Relaxed surfaces of CuAsTe (Pnma)

Miller indices refer to the conventional cell with roughly a = 12.6 Å, b = 4.0 Å, c = 5.9 Å. A slab's termination, or an adsorbate's site, needn't be the most stable one. Unless it was free, the lattice is the bulk crystal's, which may come from another functional.

A (010) slab (12 As, 12 Cu and 12 Te atoms), relaxed in r2SCAN+rVV10:
36
Lattice="5.6367 0 0 0 12.2833 0 0 0 24.7983" pbc="T T F"
Te 2.117 4.506 6.916
Te 0.701 10.648 6.916
As 2.358 0.31 7.319
As 0.461 6.452 7.319
Cu 1.303 2.325 7.828
Cu 1.515 8.466 7.828
Cu 3.262 4.078 9.13
Cu 5.193 10.219 9.13
Te 4.873 2.079 9.239
Te 3.582 8.221 9.239
As 4.814 5.884 9.262
As 3.641 12.025 9.262
Cu 0.644 2.012 11.337
Cu 2.174 8.153 11.337
As 2.151 0.215 11.381
Te 2.059 4.127 11.36
As 0.667 6.356 11.381
Te 0.759 10.268 11.36
Te 4.877 2.015 13.439
As 4.97 5.927 13.417
Te 3.578 8.157 13.439
As 3.485 12.069 13.417
Cu 3.463 4.13 13.461
Cu 4.992 10.272 13.461
As 1.996 0.258 15.537
As 0.822 6.4 15.537
Te 2.054 4.063 15.559
Te 0.764 10.204 15.559
Cu 0.444 2.064 15.668
Cu 2.374 8.206 15.668
Cu 4.122 3.817 16.97
Cu 4.333 9.959 16.97
As 5.176 5.831 17.48
As 3.279 11.973 17.48
Te 4.935 1.636 17.883
Te 3.52 7.777 17.883

A (011) slab (16 As, 16 Cu and 16 Te atoms), relaxed in r2SCAN+rVV10:
48
Lattice="7.0386 0 0 0 12.2833 0 0 0 25.3297" pbc="T T F"
As 6.525 6.403 7.135
Te 3.226 8.176 7.137
Te 6.746 10.249 7.137
As 3.006 12.022 7.135
Cu 6.682 1.973 7.738
Cu 3.162 4.169 7.738
Te 4.224 1.935 7.89
Te 0.704 4.206 7.89
Cu 0.831 8.128 7.996
Cu 4.35 10.297 7.996
As 0.848 0.065 8.156
As 4.367 6.077 8.156
Cu 4.305 2.011 10.43
Cu 0.786 4.13 10.43
Te 0.881 8.172 10.541
Te 4.4 10.253 10.541
As 4.346 6.394 10.679
As 0.826 12.03 10.679
Te 1.933 2.045 11.34
Te 5.452 4.097 11.34
As 5.488 0.208 11.381
As 1.969 5.934 11.381
Cu 5.581 8.212 11.475
Cu 2.061 10.213 11.475
Cu 1.918 2.071 13.855
Cu 5.437 4.071 13.855
As 2.01 6.35 13.948
As 5.53 12.075 13.948
Te 5.566 8.186 13.99
Te 2.046 10.239 13.99
As 3.153 0.253 14.65
As 6.672 5.889 14.65
Te 6.617 2.031 14.789
Te 3.098 4.111 14.789
Cu 3.193 8.153 14.9
Cu 6.712 10.272 14.9
As 6.65 6.207 17.173
As 3.131 12.218 17.173
Cu 6.668 1.987 17.334
Cu 3.148 4.155 17.334
Te 3.275 8.077 17.44
Te 6.794 10.348 17.44
Cu 0.817 8.114 17.591
Cu 4.336 10.311 17.591
As 0.973 0.262 18.194
Te 4.272 2.034 18.193
Te 0.753 4.108 18.193
As 4.493 5.88 18.194
